Relaxed structures: amorphous Sc36Hf34Zr30 oxide

A learned potential made each cell by melting and quenching, and DFT then relaxed it at 0 K.

A cell of the glass, with its volume free (Hf12O64Sc12Zr11), relaxed in r2SCAN+rVV10:
99
Lattice="10.7298 0 0 0 10.7298 0 0 0 10.7298" pbc="T T T"
O 3.358 0.433 0.005
O 0.108 10.11 0.265
O 1.487 2.74 0.367
O 6.888 5.315 0.538
O 6.754 10.723 0.548
O 9.658 4.602 0.567
Sc 1.418 0.791 0.738
Hf 8.844 0.456 0.758
O 4.009 5.26 0.816
O 4.985 2.169 1.429
Hf 0.112 6.276 1.378
O 8.822 6.81 1.446
O 2.078 7.344 1.406
O 8.031 2.219 1.535
O 5.509 7.251 1.652
Hf 6.462 9.14 1.781
O 8.48 9.644 1.984
O 10.435 1.216 2.132
Zr 9.777 3.219 2.118
Hf 7.199 6.091 2.43
O 2.108 10.507 2.406
Zr 6.447 2.956 2.612
O 0.505 4.774 2.627
Sc 3.941 6.219 2.572
O 5.165 10.244 2.712
Zr 3.882 1.09 2.949
O 5.648 4.85 3.025
O 0.091 7.567 2.976
O 8.214 4.381 3.134
Hf 1.824 8.641 3.085
O 2.116 2.361 3.178
O 7.282 7.885 3.391
Sc 9.149 8.641 3.483
Sc 0.897 0.873 3.889
O 3.495 7.911 3.866
O 4.946 2.468 4.015
O 3.213 5.039 4.067
O 7.474 2.12 4.192
O 10.297 2.993 4.197
Zr 1.475 4.035 4.28
O 0.692 9.477 4.559
O 8.714 10.113 4.722
O 3.072 0.503 4.777
Sc 4.947 4.345 4.985
Zr 8.561 3.513 5.219
O 5.752 6.344 5.237
O 5.6 9.946 5.51
Sc 7.226 0.531 5.58
Hf 4.739 8.048 5.657
O 0.362 1.036 5.762
O 0.803 5.326 5.911
O 8.77 5.656 5.869
O 2.175 3.147 6.03
O 6.781 4.163 6.201
Sc 10.07 10.096 6.168
Hf 4.167 0.402 6.392
O 3.239 6.803 6.384
O 8.384 2.045 6.542
O 5.656 1.685 6.694
O 4.406 4.24 6.921
Hf 7.002 6.167 6.894
O 3.537 9.244 6.948
Sc 1.908 8.13 7.008
O 10.591 8.314 7.087
Zr 2.57 4.979 7.194
Zr 10.165 6.25 7.247
O 8.12 10.346 7.238
Zr 1.267 1.864 7.35
O 5.963 7.863 7.315
O 2.87 0.785 7.931
Hf 5.941 3.248 7.934
O 10.312 2.753 7.97
O 10.721 0.118 8.103
O 8.412 7.255 8.108
O 1.356 6.445 8.16
Zr 8.871 1.312 8.413
O 1.9 3.594 8.633
Sc 6.99 9.149 8.575
O 6.492 5.313 8.698
O 9.551 5.08 8.754
O 5.408 10.408 8.835
O 1.756 8.802 9.041
O 3.597 5.61 9.142
O 7.09 2.061 9.152
Sc 3.538 9.878 9.222
Hf 10.429 9.182 9.318
O 4.606 2.933 9.441
O 8.642 10.14 9.656
Sc 0.023 3.677 9.755
Hf 2.25 6.985 9.997
Zr 8.423 6.195 10.103
O 4.048 7.983 10.081
O 10.408 7.325 10.222
O 6.9 7.78 10.201
Sc 5.438 1.199 10.336
O 9.758 1.887 10.287
Hf 5.318 6.361 10.278
Zr 3.047 3.832 10.402
O 1.377 5.272 10.667

A cell of the glass, with its volume free (Hf12O65Sc14Zr10), relaxed in r2SCAN+rVV10:
101
Lattice="10.7772 0 0 0 10.7772 0 0 0 10.7772" pbc="T T T"
O 6.854 8.952 0.251
O 9.658 7.384 0.373
O 1.83 5.381 0.635
O 2.553 8.265 0.587
O 2.569 0.032 0.854
O 0.797 2.555 1.016
O 9.105 3.514 1.111
Zr 0.187 0.468 1.344
Zr 2.651 3.58 1.362
Zr 3.497 6.65 1.459
Hf 4.54 0.548 1.646
O 6.551 3.675 1.563
O 6.613 0.815 1.707
O 0.315 9.189 1.744
O 5.447 6.817 2.015
O 3.721 2.203 2.282
Sc 6.344 8.536 2.274
O 4.384 9.438 2.346
Sc 10.612 3.968 2.449
O 3.877 4.849 2.395
O 9.382 0.763 2.506
Sc 9.785 7.695 2.481
Hf 2.251 9.325 2.497
Zr 7.828 2.337 2.595
O 8.295 8.93 2.648
Hf 5.871 5.028 2.988
O 7.778 5.807 3.014
O 2.176 7.301 3.001
O 1.494 0.511 3.069
O 1.599 3.509 3.343
O 10.422 5.807 3.276
O 9.4 3.255 3.839
O 4.471 0.771 4.031
Hf 2.644 1.952 4.109
O 6.686 3.381 4.059
Hf 8.77 10.163 4.205
O 6.166 8.701 4.284
O 10.267 8.655 4.378
O 7.665 1.144 4.519
O 2.607 9.471 4.527
Sc 1.317 6.351 4.632
Zr 8.752 5.162 4.666
O 5.488 5.707 4.853
Sc 4.607 9.662 4.968
O 10.306 0.431 5.086
O 3.993 3.135 5.131
Zr 5.735 1.881 5.237
O 8.174 6.837 5.552
Sc 9.534 2.158 5.684
Hf 1.108 10.054 5.749
O 2.753 5.773 5.78
O 1.994 1.2 5.92
O 10.416 5.833 5.871
Sc 6.305 7.342 5.906
O 1.101 7.868 6.048
O 8.215 9.36 5.996
O 5.677 0.112 6.281
O 4.459 8.138 6.316
O 8.501 3.914 6.426
Hf 4.446 4.811 6.385
Hf 9.734 7.844 6.396
O 0.257 3.208 6.509
O 5.731 2.882 7.045
O 10.456 9.606 7.222
O 6.026 5.806 7.345
Zr 2.731 7.724 7.282
O 8.841 1.252 7.452
O 2.239 9.709 7.51
Sc 7.163 10.242 7.465
Hf 1.791 2.439 7.568
Sc 10.108 4.799 7.612
O 3.368 3.658 7.891
Sc 7.573 2.87 8.021
O 3.758 6.056 7.998
O 6.757 8.277 8.104
O 9.429 6.99 8.242
O 3.179 1.111 8.511
Hf 10.109 0.058 8.731
O 6.637 1.047 8.804
O 0.579 1.602 8.884
O 0.87 4.126 8.905
O 1.568 6.894 8.946
Zr 5.392 6.938 8.945
Zr 4.809 2.235 9.032
O 4.018 8.562 9.023
O 8.926 3.943 9.165
O 8.445 9.826 9.222
Hf 2.621 5.123 9.393
O 6.314 3.509 9.569
Zr 2.934 10.147 9.559
Hf 8.251 7.835 9.74
O 0.756 9.819 9.891
O 7.03 6.306 10.112
Sc 10.348 2.907 10.181
O 4.852 0.495 10.439
O 3.49 3.311 10.362
O 4.201 6.045 10.43
Sc 0.785 7.873 10.518
Sc 7.144 0.089 10.574
O 9.498 1.013 10.587
Sc 7.531 4.459 10.764

A cell of the glass, with its volume free (Hf12O64Sc12Zr11), relaxed in r2SCAN+rVV10:
99
Lattice="10.6285 0 0 0 10.6285 0 0 0 10.6285" pbc="T T T"
O 9.786 1.936 0.023
O 1.898 9.678 0.006
O 6.081 2.742 0.052
Hf 8.1 2.987 0.345
O 2.204 1.648 0.45
Hf 2.157 7.693 0.42
O 3.199 4.468 0.462
O 0.217 4.664 0.528
O 5.711 5.378 0.562
O 4.146 8.243 0.655
O 8.652 9.984 0.77
O 8.583 6.884 1.307
Hf 5.575 1.212 1.448
Sc 1.668 3.442 1.369
Zr 1.839 0.164 1.821
O 7.582 1.654 1.846
O 0.97 6.862 1.893
Sc 7.561 8.58 1.869
O 6.074 10.024 1.923
O 8.511 4.098 2.014
Zr 4.64 4.656 2.138
Hf 9.918 5.647 2.085
Hf 9.289 0.539 2.317
O 0.192 9.748 2.336
O 2.502 8.847 2.486
O 3.791 0.465 2.582
O 0.503 1.71 2.646
Hf 4.587 8.88 2.62
O 6.113 7.596 2.827
O 5.405 2.655 2.873
O 2.976 3.508 2.925
O 3.666 6.145 2.982
O 0.548 4.424 3.221
O 8.368 9.75 3.379
Sc 7.287 3.38 3.529
Hf 0.974 8.056 3.538
O 6.117 4.999 3.578
O 9.778 6.99 3.916
O 8.824 1.788 4.096
Sc 4.299 1.52 4.345
Sc 2.472 4.963 4.255
Hf 10.558 2.83 4.403
Sc 5.548 6.741 4.578
O 4.395 8.509 4.608
O 5.826 0.292 4.689
O 0.327 9.411 4.928
O 1.537 6.769 5.026
O 9.049 4.261 5.053
Hf 8.859 8.88 5.097
O 6.551 2.986 5.459
O 3.922 5.727 5.534
O 3.549 2.984 5.583
O 6.952 8.164 5.576
O 3.318 0.102 5.653
Sc 7.42 1.058 5.704
O 0.92 1.66 5.665
O 1.052 4.195 5.724
Zr 10.36 5.846 5.774
O 6.555 5.58 6.246
Zr 5.035 9.594 6.318
O 8.713 10.346 6.292
Zr 1.494 10.382 6.274
Zr 4.851 4.206 6.453
O 9.428 7.605 6.559
Hf 7.845 3.949 6.793
O 5.981 0.746 7.138
Sc 2.787 6.777 7.09
O 4.586 7.732 7.139
O 8.761 2.255 7.205
Sc 2.004 2.943 7.169
O 1.651 8.665 7.327
Zr 7.337 7.169 7.376
O 9.011 5.382 7.475
O 0.786 6.135 7.577
O 3.381 4.696 7.806
O 1.31 0.934 8.067
O 6.138 3.612 8.054
O 6.587 9.027 8.089
Sc 10.595 8.11 8.291
O 3.952 9.848 8.308
O 3.707 2.139 8.406
O 0.441 3.375 8.505
Zr 9.917 1.459 8.691
Hf 5.718 1.735 8.821
O 9.883 10.019 8.782
O 6.009 6.441 8.85
O 8.624 7.57 9.03
Zr 10.424 5.167 9.198
Zr 4.938 8.277 9.314
Zr 2.872 0.546 9.41
O 7.698 1.049 9.357
O 3.278 6.902 9.37
Hf 8.025 9.606 9.544
Sc 4.354 5.106 9.622
O 8.46 4.643 9.853
O 0.591 7.081 9.898
O 4.808 0.538 10.301
Sc 7.323 6.32 10.461
O 6.687 8.356 10.583

A cell of the glass, with its volume free (Hf12O62Sc12Zr10), relaxed in r2SCAN+rVV10:
96
Lattice="10.3912 0 0 0 10.3912 0 0 0 10.3912" pbc="T T T"
Zr 5.145 6.886 0.134
Sc 9.315 7.316 0.168
Hf 2.16 9.712 0.589
O 6.504 1.105 0.811
Zr 7.754 4.038 0.81
O 1.075 4.66 0.897
O 5.609 8.771 0.904
O 1.176 1.113 1.12
O 0.527 8.498 1.074
O 9.133 0.333 1.197
Zr 2.134 2.938 1.214
Sc 1.87 6.597 1.189
O 3.817 0.155 1.467
O 9.383 2.865 1.459
O 6.165 5.825 1.476
O 8.788 5.547 1.617
Sc 7.362 9.844 1.73
O 8.34 8.007 1.845
O 3.972 3.128 2.029
Sc 5.479 1.834 2.396
O 2.722 8.233 2.446
O 6.956 3.301 2.479
O 3.092 5.674 2.655
Hf 9.985 1.359 2.842
Sc 10.284 4.61 2.76
O 0.564 6.577 2.784
O 1.015 2.925 2.989
Zr 7.334 6.454 3.065
Zr 10.045 8.564 3.081
Hf 4.381 9.243 3.072
O 6.076 0.076 3.253
O 8.628 10.079 3.542
O 0.847 10.245 3.457
Sc 4.282 4.321 3.648
O 5.993 7.97 3.58
O 3.455 0.355 4.141
Hf 2.294 6.796 4.148
O 8.657 5.032 4.159
O 5.514 2.637 4.364
O 6.041 5.29 4.377
O 8.554 7.596 4.447
O 9.097 2.284 4.453
Sc 7.345 3.432 4.511
O 3.028 3.114 4.702
O 0.766 8.05 4.835
Sc 7.137 9.347 4.812
O 0.893 5.334 4.98
O 3.471 8.348 4.97
Hf 1.891 9.799 5.198
O 3.515 5.586 5.344
Sc 4.197 1.67 5.51
Hf 9.518 6.207 5.692
O 5.763 0.321 6.027
O 0.253 0.219 6.146
Zr 2.055 4.043 6.116
Zr 5.348 6.207 6.141
O 6.098 8.108 6.258
Sc 9.623 2.055 6.403
O 7.545 6.054 6.644
O 3.051 0.34 6.691
O 7.579 2.746 6.68
O 8.129 9.646 6.663
O 1.068 2.499 6.908
O 9.616 4.504 7.11
Sc 4.512 9.226 7.102
O 9.533 7.521 7.183
O 3.516 2.934 7.325
O 5.574 4.603 7.325
O 1.616 8.514 7.419
O 4.107 7.269 7.535
Hf 6.97 0.861 7.552
Zr 10.131 9.438 7.719
O 1.758 5.22 7.828
Hf 7.528 7.921 7.821
Hf 7.602 4.472 7.994
O 9.001 0.999 8.207
Zr 2.347 1.457 8.374
Hf 2.388 7.029 8.489
O 6.088 9.565 8.48
O 5.598 1.755 8.637
Hf 4.596 3.68 8.933
O 6.379 6.847 9.046
Hf 0.156 4.683 9.066
O 0.817 0.099 9.23
O 3.318 10.163 9.221
O 8.721 5.721 9.32
O 8.749 8.745 9.28
O 8.827 3.294 9.416
O 0.988 2.806 9.519
O 6.404 4.087 9.686
O 0.726 6.586 9.726
O 3.801 5.402 9.758
O 3.413 2.34 9.939
Sc 5.113 0.197 10.088
Zr 9.799 1.517 10.088
O 3.046 7.815 10.293

A cell of the glass, with its volume free (Hf12O67Sc14Zr11), relaxed in r2SCAN+rVV10:
104
Lattice="10.8285 0 0 0 10.8285 0 0 0 10.8285" pbc="T T T"
O 1.356 5.412 0.017
O 8.596 1.179 0.35
Hf 3.402 5.526 0.317
O 10.322 7.217 0.273
Sc 8.526 3.3 0.403
Zr 6.764 0.169 0.678
O 4.528 3.981 0.742
O 4.767 6.861 0.734
O 3.271 0.825 1.011
Zr 8.446 6.442 1.006
O 5.02 9.816 0.953
O 0.557 0.47 1.154
O 9.631 4.807 1.161
O 5.841 1.857 1.294
Hf 0.371 8.86 1.292
O 7.064 4.919 1.399
O 7.061 8.006 1.642
Sc 0.493 5.432 1.972
Hf 1.872 1.888 2.115
Sc 9.446 0.795 2.208
O 2.95 6.059 2.301
O 1.677 3.835 2.353
O 8.233 2.713 2.465
Hf 6.048 3.445 2.486
O 2.063 9.391 2.535
O 7.663 10.631 2.474
Sc 5.526 6.972 2.64
O 0.716 7.32 2.61
Sc 4.003 10.242 2.695
O 9.074 7.042 2.842
O 10.09 9.763 2.949
O 3.897 2.735 3.099
O 0.075 1.829 3.259
Hf 8.172 8.879 3.39
O 5.219 5.112 3.461
O 4.29 8.287 3.482
O 2.506 0.788 3.728
Sc 3.217 4.534 3.666
Hf 2.378 7.565 3.671
O 10.487 4.918 3.981
O 5.113 0.34 4.083
Hf 9.443 3.183 4.07
Sc 0.895 10.474 4.169
O 6.921 7.17 4.256
O 6.178 2.697 4.444
O 7.987 4.518 4.707
O 8.891 1.285 4.769
Zr 9.025 6.298 4.762
O 7.051 9.69 4.9
Hf 4.023 1.766 4.995
O 2.148 5.779 4.96
O 1.539 8.743 5.078
Zr 6.902 0.899 5.194
O 9.254 8.368 5.153
Sc 6.066 4.89 5.345
O 4.046 3.803 5.578
O 10.422 3.178 5.969
O 10.806 10.561 6.015
O 10.557 6.486 6.101
Hf 6.438 8.133 6.069
O 2.649 1.221 6.348
Zr 0.796 4.81 6.286
O 4.813 6.499 6.313
Zr 0.071 8.498 6.472
O 7.68 6.456 6.616
O 5.483 1.129 6.7
Hf 9.851 1.324 6.8
O 4.802 9.118 6.78
O 7.907 1.699 7.009
O 6.14 4.348 7.279
Sc 3.991 4.534 7.517
O 2.087 3.775 7.555
O 7.309 9.143 7.567
O 1.807 7.837 7.695
Zr 3.836 7.613 7.802
Hf 2.391 1.642 8.222
Sc 6.514 2.56 8.159
O 0.29 2.037 8.293
O 0.199 5.353 8.336
Sc 5.528 10.401 8.256
O 9.439 0.039 8.433
Zr 7.256 5.71 8.447
O 10.207 8.03 8.373
O 4.432 3.003 8.645
O 5.581 6.671 8.818
O 3.889 0.55 9.126
O 3.096 5.982 9.074
Zr 8.699 9.112 9.138
O 1.489 0.058 9.325
O 4.348 8.892 9.319
O 7.691 3.948 9.404
Hf 0.867 6.978 9.423
Sc 0.822 3.84 9.521
O 6.184 1.301 9.69
O 7.847 7.126 9.922
O 6.895 9.72 9.945
Zr 10.546 0.806 10.055
O 2.37 2.72 10.191
Sc 3.027 10.055 10.428
Sc 5.857 8.042 10.48
Zr 4.39 2.161 10.573
O 10.401 2.788 10.642
O 1.79 8.417 10.682
O 9.75 9.716 10.82

A cell of the glass, with its volume free (Hf12O64Sc12Zr11), relaxed in r2SCAN+rVV10:
99
Lattice="10.7434 0 0 0 10.7434 0 0 0 10.7434" pbc="T T T"
O 8.312 8.611 0.018
Zr 8.672 6.472 0.058
Hf 6.238 8.703 0.33
O 6.796 10.704 0.282
O 1.943 7.947 0.382
Hf 5.665 1.627 0.493
O 9.206 1.555 0.513
O 1.201 5.434 0.521
O 6.583 6.604 0.569
Zr 2.383 3.764 0.725
O 3.823 5.627 0.706
O 0.435 2.945 0.886
O 1.714 0.323 1.013
Zr 5.614 4.794 1.02
Sc 8.581 10.483 1.149
O 4.224 3.041 1.199
O 9.083 4.948 1.251
Sc 0.688 9.216 1.258
O 4.5 9.208 1.271
O 10.158 7.373 1.615
O 6.954 2.891 1.691
Sc 3.424 7.49 1.729
Zr 9.239 3.06 1.91
O 7.285 8.822 2.339
Hf 3.172 0.001 2.38
O 5.122 0.859 2.374
Zr 0.652 5.805 2.535
O 9.928 9.859 2.574
O 2.03 3.989 2.707
O 2.179 9.015 2.775
O 5.497 5.138 3.01
O 7.723 0.614 3.143
O 10.249 1.783 3.222
O 2.458 6.473 3.242
Zr 9.012 8.041 3.276
O 10.376 4.319 3.459
O 4.758 7.832 3.463
Hf 6.452 2.267 3.601
Sc 5.949 9.792 3.608
O 2.446 1.337 3.749
O 7.948 6.307 3.72
O 7.984 3.479 4.04
Sc 3.618 4.608 3.966
O 10.502 6.82 4.128
Hf 9.402 0.333 4.298
Sc 0.984 2.763 4.255
O 3.973 10.107 4.278
O 4.687 2.873 4.399
Hf 6.055 6.641 4.437
Sc 3.041 8.214 4.658
Zr 9.031 4.987 4.914
O 5.918 0.788 5.034
O 9.471 9.117 4.959
O 6.653 8.635 5.086
Hf 3.859 1.179 5.241
O 2.299 3.987 5.319
O 4.491 5.818 5.411
O 10.699 1.061 5.729
O 1.712 9.428 5.744
O 8.209 1.248 5.786
O 10.517 3.603 5.897
Sc 0.218 7.984 5.916
O 2.002 6.81 5.996
O 7.196 6.447 6.292
Sc 1.148 4.998 6.515
O 10.174 6.138 6.494
O 2.457 1.547 6.658
O 8.263 4.15 6.841
O 4.5 8.142 6.763
Hf 6.533 0.903 7.012
Hf 9.379 2.305 7
Hf 1.027 0.002 7.105
O 4.603 0.083 7.169
Zr 6.556 8.263 7.16
Zr 3.713 6.321 7.323
O 5.181 2.548 7.437
O 10.56 9.161 7.585
O 7.519 10.028 7.664
Sc 8.718 6.018 7.786
O 7.689 2.07 8.211
O 5.234 5.435 8.21
Zr 6.568 3.931 8.331
O 2.078 5.217 8.296
O 10.558 1.374 8.396
Zr 3.496 1.712 8.461
O 8.003 7.682 8.454
Sc 3.874 9.381 8.494
O 2.815 7.683 8.645
O 2.268 10.693 8.706
Sc 9.087 9.306 8.92
O 5.59 8.635 9.185
O 8 5.069 9.395
O 10.211 6.781 9.371
Hf 1.418 6.64 9.681
O 4.54 0.749 9.847
O 2.178 2.52 9.786
O 5.923 3.382 10.131
Hf 0.424 1.313 10.429
O 10.311 10.126 10.488
